Relaxed structures: In0.0625Ga0.9375As/Al0.9375Ga0.0625As0.9375Sb0.0625 on GaAs(110)

Each layer is strained to the substrate's lattice, and an alloy is one quasirandom cell.

A superlattice of the two layers (Al30As62Ga32In2Sb2), relaxed in r2SCAN:
128
Lattice="7.9917 0 0 0 11.302 0 0 0 32.3003" pbc="T T T"
In 0 0.008 0.96
As 1.996 4.224 1.046
As 5.994 4.224 1.006
Ga 0.007 5.635 1.034
Ga 3.987 5.631 1.025
As 2.086 9.793 0.994
As 5.902 9.796 1.046
Ga 3.99 11.297 1.005
As 3.997 1.395 3.027
Ga 5.976 2.843 3.039
As 3.997 7.038 3.039
As 7.987 7.06 3.033
Ga 2.009 8.454 3.041
As 7.987 1.47 3.099
Ga 2.012 2.83 3.057
Ga 5.979 8.462 3.077
Ga 7.991 0.001 5.04
As 2.01 4.249 5.046
As 5.98 4.25 5.038
Ga 0 5.648 5.039
Ga 3.994 5.649 5.039
As 1.996 9.879 5.042
Ga 3.995 11.296 5.044
As 5.994 9.883 5.067
As 0 1.481 6.973
Ga 2.013 2.846 7.045
Ga 5.978 2.845 7.041
As 3.995 7.027 7.047
Ga 2.01 8.447 7.041
As 3.995 1.403 7.055
As -0.001 7.049 7.054
Ga 5.98 8.445 7.05
In 0 0.006 9.098
As 1.996 4.227 9.073
As 5.995 4.226 9.073
Ga 0 5.644 9.067
Ga 3.995 5.639 9.075
As 2.086 9.795 9.075
As 5.905 9.797 9.074
Ga 3.995 11.293 9.069
As 3.995 1.41 11.079
Ga 2.016 2.857 11.109
Ga 5.976 2.856 11.114
As 0.001 7.049 11.08
As 3.995 7.015 11.112
Ga 2.015 8.444 11.106
Ga 5.977 8.441 11.094
As 0.001 1.496 11.213
Ga 0 0.006 13.139
Ga 3.996 0.003 13.088
As 2.005 4.248 13.118
As 5.987 4.25 13.124
Ga 0.001 5.656 13.098
Ga 3.995 5.658 13.138
As 1.998 9.889 13.093
As 5.995 9.893 13.066
As 3.999 1.399 15.105
As 7.989 1.4 15.145
Ga 1.998 2.807 15.097
Ga 5.994 2.822 15.114
As 4 7.086 15.122
As 7.989 7.074 15.1
Ga 1.996 8.491 15.108
Ga 5.997 8.5 15.069
Al 0.003 0.003 17.15
Al 3.994 0.004 17.125
As 1.999 4.242 17.08
As 5.994 4.242 17.121
Al 0.008 5.645 17.095
Al 3.989 5.645 17.105
As 1.998 9.892 17.131
As 5.995 9.892 17.082
Al 5.995 8.388 19.006
As 0.019 1.457 19.128
As 3.978 1.451 19.116
Al 5.992 2.846 19.141
Al 2.001 2.88 19.107
As 0.024 7.028 19.115
As 3.973 7.03 19.119
Al 1.998 8.482 19.137
Sb 5.995 9.884 21.131
Al 0.097 0.098 21.156
Al 3.9 0.098 21.156
As 1.995 4.241 21.155
As 5.997 4.24 21.163
Al 0 5.662 21.159
Ga 3.997 5.658 21.163
As 1.998 9.886 21.159
As 0.015 1.447 23.191
As 3.982 1.441 23.201
Al 5.992 2.843 23.182
Al 2.001 2.863 23.192
As 0.021 7.037 23.197
As 3.977 7.042 23.198
Al 1.998 8.488 23.184
Al 5.995 8.407 23.267
Al 0.007 0.01 25.182
Al 3.991 0.009 25.204
As 2 4.239 25.202
As 5.994 4.24 25.202
Al 0.015 5.639 25.207
Al 3.983 5.638 25.201
As 1.999 9.89 25.2
As 5.995 9.895 25.201
Al 5.999 8.414 27.142
As 0.014 1.437 27.174
As 3.982 1.433 27.212
Al 5.992 2.834 27.216
Al 2 2.854 27.206
As 0.021 7.04 27.216
As 3.978 7.054 27.196
Al 1.997 8.493 27.221
Al 0.099 0.095 29.21
As 2.003 4.245 29.234
As 5.99 4.244 29.227
Ga 3.997 5.655 29.218
Al 3.9 0.092 29.263
Al 0 5.657 29.252
As 1.998 9.879 29.256
Sb 5.996 9.879 29.291
As 0.019 1.541 31.161
As 3.977 1.445 31.306
Al 2.019 2.901 31.289
Al 5.973 2.866 31.255
As 0.021 7.016 31.305
As 3.973 6.986 31.276
Al 2.013 8.445 31.265
Al 5.977 8.351 31.397
